Relaxed structures: P6222 NbSi2(0001) on R3m InSe(0001)

3 cells of NbSi2(0001) on 4 of InSe(0001), with [01-10] along [1-210]; the film is strained by −2.9% and −2.9% in the plane and +1.3% along its normal. The learned potential PET-MAD placed the film on the substrate, for up to three pairs of terminations. DFT then relaxed up to 6 Å on each side of the interface, with the rest of the substrate held and the rest of the film rigid, and the same atoms of each slab alone.

The interface (24 In, 18 Nb, 24 Se and 36 Si atoms), relaxed in r2SCAN+rVV10:
102
Lattice="8.044 0 0 -4.022 6.9663 0 0 0 50.4" pbc="T T F"
Se 0.005 0.006 7.217
Se 4.027 0.006 7.217
Se -2.006 3.489 7.217
Se 2.016 3.489 7.217
In 0.005 2.328 8.49
In 4.027 2.328 8.49
In -2.006 5.812 8.49
In 2.016 5.812 8.49
In 0 2.322 11.286
In 4.022 2.322 11.286
In -2.011 5.805 11.286
In 2.011 5.805 11.286
Se 0 0 12.556
Se 4.022 0 12.556
Se -2.011 3.483 12.556
Se 2.011 3.483 12.556
Se 0 2.322 15.66
Se 4.022 2.322 15.66
Se -2.011 5.805 15.66
Se 2.011 5.805 15.66
In 2.011 1.161 16.93
In 6.033 1.161 16.93
In 0 4.644 16.93
In 4.022 4.644 16.93
In 2.011 1.161 19.718
In 6.033 1.161 19.718
In 0 4.644 19.718
In 4.022 4.644 19.718
Se 0 2.322 20.989
Se 4.022 2.322 20.989
Se -2.011 5.805 20.989
Se 2.011 5.805 20.989
Se 2.011 1.161 24.093
Se 6.033 1.161 24.093
Se 0 4.644 24.093
Se 4.022 4.644 24.093
In 6.017 3.488 25.32
In 0 0.01 25.354
In 4.021 0.013 25.395
In 2.002 3.466 25.354
In 1.969 3.159 28.147
In 5.907 3.633 28.098
In 0.401 6.83 28.185
In 4.048 6.903 28.164
Se 0.003 4.473 29.383
Se 2.236 0.775 29.472
Se 6.286 1.445 29.489
Se 3.755 4.589 29.498
Si 0.109 4.698 32.019
Nb 6.707 2.205 32.095
Nb 2.684 0.068 32.159
Si -2.474 4.641 32.244
Nb 2.835 4.634 32.184
Si 1.345 6.9 32.219
Si 4.047 2.262 32.275
Si 1.325 2.45 32.279
Si -3.974 6.887 32.335
Si 6.12 1.113 34.393
Si 3.345 1.171 34.422
Si -0.658 3.489 34.378
Si 2.111 3.464 34.423
Si -1.899 5.787 34.422
Si 3.353 5.807 34.438
Nb 0.715 1.169 34.482
Nb 4.755 3.47 34.455
Nb 0.715 5.776 34.466
Nb 4.743 1.15 36.647
Si 7.386 1.095 36.649
Si 3.374 3.417 36.646
Si -1.922 3.519 36.644
Si -0.649 5.736 36.65
Nb -3.299 5.792 36.645
Si 2.093 1.202 36.659
Nb 0.721 3.468 36.655
Si 2.086 5.846 36.654
Nb -1.291 2.308 38.864
Si 1.447 2.316 38.861
Si 4.018 2.301 38.866
Si -2.575 4.638 38.861
Si -0.004 4.623 38.866
Nb 2.731 4.63 38.864
Si 4.018 6.945 38.866
Nb -1.291 6.952 38.864
Si 1.447 6.96 38.861
Si 6.108 1.098 41.077
Nb 0.72 1.15 41.055
Si 3.377 1.201 41.077
Si 2.086 3.42 41.077
Si -0.645 3.523 41.077
Nb 4.742 3.473 41.055
Si -1.936 5.742 41.077
Nb 0.72 5.795 41.055
Si 3.377 5.845 41.077
Nb 4.746 1.151 43.25
Nb 0.723 3.473 43.25
Nb -3.299 5.795 43.25
Si 2.098 1.147 43.292
Si -0.657 1.16 43.298
Si -1.924 3.469 43.292
Si 3.366 3.482 43.298
Si -0.657 5.804 43.298
Si 2.098 5.791 43.292

The strained slab of P6222 NbSi2(0001) alone (18 Nb and 36 Si atoms), relaxed in r2SCAN+rVV10:
54
Lattice="8.044 0 0 -4.022 6.9663 0 0 0 25.6" pbc="T T F"
Si 1.351 2.301 7.231
Si 4.053 2.279 7.231
Si 0.03 4.602 7.231
Si 5.372 4.623 7.231
Si -3.991 6.925 7.23
Si 1.351 6.944 7.23
Nb -1.32 2.291 7.272
Nb 2.702 4.612 7.272
Nb -1.32 6.935 7.273
Nb 0.69 1.13 9.494
Si 6.096 1.101 9.453
Si 3.328 1.159 9.454
Si 2.074 3.422 9.453
Si -0.694 3.482 9.453
Nb 4.712 3.452 9.494
Si -1.948 5.745 9.454
Nb 0.69 5.774 9.494
Si 3.328 5.804 9.453
Nb 4.712 1.13 11.688
Si 7.361 1.083 11.684
Si 2.063 1.177 11.683
Si 3.339 3.405 11.684
Si -1.959 3.499 11.683
Nb 0.69 3.453 11.688
Si -0.683 5.728 11.684
Nb -3.332 5.775 11.688
Si 2.063 5.821 11.683
Nb -1.322 2.291 13.902
Si 1.416 2.299 13.9
Si 3.987 2.284 13.904
Si -2.607 4.621 13.9
Si -0.035 4.606 13.904
Nb 2.7 4.614 13.902
Nb -1.322 6.936 13.902
Si 1.415 6.944 13.9
Si 3.987 6.928 13.904
Nb 0.689 1.133 16.094
Si 6.077 1.081 16.116
Si 3.346 1.184 16.116
Si 2.055 3.403 16.116
Si -0.676 3.506 16.116
Nb 4.711 3.456 16.094
Si -1.967 5.726 16.116
Nb 0.689 5.778 16.094
Si 3.346 5.828 16.116
Si 2.067 1.13 18.331
Nb 4.714 1.134 18.288
Si 7.356 1.143 18.337
Si -1.956 3.452 18.331
Nb 0.692 3.456 18.288
Si 3.334 3.465 18.337
Nb -3.33 5.778 18.288
Si -0.688 5.787 18.337
Si 2.067 5.774 18.331
